Relaxed surfaces of FeAl (P4/mmm)

Miller indices refer to the conventional cell with roughly a = 2.6 Å, c = 3.7 Å. A slab's termination, or an adsorbate's site, needn't be the most stable one. Unless it was free, the lattice is the bulk crystal's, which may come from another functional.

A (101) slab (8 Al and 8 Fe atoms), relaxed in RPBE:
16
Lattice="2.6626 0 0 0 9.1045 0 0 0 20.6189" pbc="T T F"
Al 1.322 2.189 6.881
Al 1.322 6.742 6.881
Fe 2.653 4.453 7.205
Fe 2.653 9.005 7.205
Al 1.322 0.733 9.239
Fe 2.653 2.986 9.219
Al 1.322 5.286 9.239
Fe 2.653 7.538 9.218
Fe 2.653 1.413 11.412
Al 1.322 3.665 11.392
Fe 2.653 5.965 11.413
Al 1.322 8.217 11.392
Fe 2.653 4.497 13.426
Fe 2.653 9.05 13.427
Al 1.322 2.21 13.75
Al 1.322 6.761 13.751

A (101) slab with H added as an adsorbate (16 Al, 16 Fe and 1 H atoms, net moment 0.1 μB), relaxed in RPBE with the first 16 atoms held:
33
Lattice="5.3252 0 0 0 9.1045 0 0 0 20.6189" pbc="T T F"
Al 1.322 2.189 5.631
Al 3.984 2.189 5.631
Al 1.322 6.742 5.631
Al 3.984 6.742 5.631
Fe 2.653 4.453 5.955
Fe 5.316 4.453 5.955
Fe 2.653 9.005 5.955
Fe 5.316 9.005 5.955
Al 1.322 0.733 7.989
Al 3.984 0.733 7.989
Fe 2.653 2.986 7.969
Fe 5.316 2.986 7.969
Al 1.322 5.286 7.989
Al 3.984 5.286 7.989
Fe 2.653 7.538 7.968
Fe 5.316 7.538 7.968
Al 1.322 3.676 10.137
Al 3.984 3.661 10.142
Al 1.322 8.226 10.127
Fe 2.648 1.415 10.168
Fe 5.321 1.415 10.168
Fe 2.657 5.973 10.155
Fe 5.311 5.973 10.155
Al 3.984 8.234 10.166
Fe 2.666 4.503 12.174
Fe 5.303 4.503 12.174
Fe 0.019 9.058 12.211
Fe 2.625 9.058 12.211
Al 1.322 6.709 12.447
Al 1.322 2.245 12.482
Al 3.984 2.205 12.507
Al 3.984 6.75 12.488
H 1.322 8.602 13.267

A (101) slab with OH added as an adsorbate (16 Al, 16 Fe, 1 H and 1 O atoms, net moment 0.6 μB), relaxed in RPBE with the first 16 atoms held:
34
Lattice="5.3252 0 0 0 9.1045 0 0 0 20.6189" pbc="T T F"
Al 1.322 2.189 5.631
Al 3.984 2.189 5.631
Al 1.322 6.742 5.631
Al 3.984 6.742 5.631
Fe 2.653 4.453 5.955
Fe 5.316 4.453 5.955
Fe 2.653 9.005 5.955
Fe 5.316 9.005 5.955
Al 1.322 0.733 7.989
Al 3.984 0.733 7.989
Fe 2.653 2.986 7.969
Fe 5.316 2.986 7.969
Al 1.322 5.286 7.989
Al 3.984 5.286 7.989
Fe 2.653 7.538 7.968
Fe 5.316 7.538 7.968
Al 1.322 3.657 10.113
Al 3.984 3.661 10.094
Fe 2.658 5.955 10.139
Fe 5.311 5.955 10.139
Fe 0.008 1.403 10.217
Fe 2.635 1.403 10.217
Al 1.322 8.218 10.165
Al 3.985 8.211 10.157
Fe 2.655 4.465 12.137
Fe 5.313 4.465 12.136
Fe 2.71 8.986 12.245
Fe 5.26 8.989 12.245
Al 3.983 2.248 12.377
Al 1.322 6.653 12.417
Al 3.984 6.688 12.491
Al 1.32 2.326 12.554
O 1.319 0.827 13.681
H 1.308 0.747 14.646

A (101) slab with OH added as an adsorbate (16 Al, 16 Fe, 1 H and 1 O atoms, net moment 0.2 μB), relaxed in RPBE with the first 16 atoms held:
34
Lattice="5.3252 0 0 0 9.1045 0 0 0 20.6189" pbc="T T F"
Al 1.322 2.189 5.631
Al 3.984 2.189 5.631
Al 1.322 6.742 5.631
Al 3.984 6.742 5.631
Fe 2.653 4.453 5.955
Fe 5.316 4.453 5.955
Fe 2.653 9.005 5.955
Fe 5.316 9.005 5.955
Al 1.322 0.733 7.989
Al 3.984 0.733 7.989
Fe 2.653 2.986 7.969
Fe 5.316 2.986 7.969
Al 1.322 5.286 7.989
Al 3.984 5.286 7.989
Fe 2.653 7.538 7.968
Fe 5.316 7.538 7.968
Fe 5.316 1.413 10.137
Al 1.324 3.642 10.118
Al 3.983 3.642 10.118
Al 1.326 8.179 10.139
Al 3.98 8.179 10.139
Fe 2.653 1.383 10.18
Fe 2.653 5.934 10.15
Fe 5.316 5.96 10.287
Fe 2.653 4.44 12.14
Fe 5.316 4.364 12.141
Fe 5.316 9.084 12.078
Fe 2.653 8.991 12.163
Al 1.326 2.156 12.484
Al 3.98 2.156 12.484
Al 1.349 6.692 12.581
Al 3.957 6.692 12.581
O 5.316 6.783 13.958
H 5.317 7.563 14.547

A (101) slab (16 Al and 16 Fe atoms), relaxed in RPBE with the first 16 atoms held:
32
Lattice="5.3252 0 0 0 9.1045 0 0 0 20.6189" pbc="T T F"
Al 1.322 2.189 5.631
Al 3.984 2.189 5.631
Al 1.322 6.742 5.631
Al 3.984 6.742 5.631
Fe 2.653 4.453 5.955
Fe 5.316 4.453 5.955
Fe 2.653 9.005 5.955
Fe 5.316 9.005 5.955
Al 1.322 0.733 7.989
Al 3.984 0.733 7.989
Fe 2.653 2.986 7.969
Fe 5.316 2.986 7.969
Al 1.322 5.286 7.989
Al 3.984 5.286 7.989
Fe 2.653 7.538 7.968
Fe 5.316 7.538 7.968
Al 1.322 3.663 10.139
Al 3.984 3.663 10.14
Al 1.322 8.216 10.142
Al 3.984 8.216 10.142
Fe 2.652 1.41 10.166
Fe 5.316 1.41 10.166
Fe 2.653 5.963 10.163
Fe 5.315 5.963 10.164
Fe 2.652 4.494 12.175
Fe 5.317 4.493 12.175
Fe 2.651 9.047 12.18
Fe 5.318 9.047 12.18
Al 1.322 2.209 12.497
Al 3.984 2.207 12.497
Al 1.322 6.755 12.498
Al 3.985 6.757 12.498
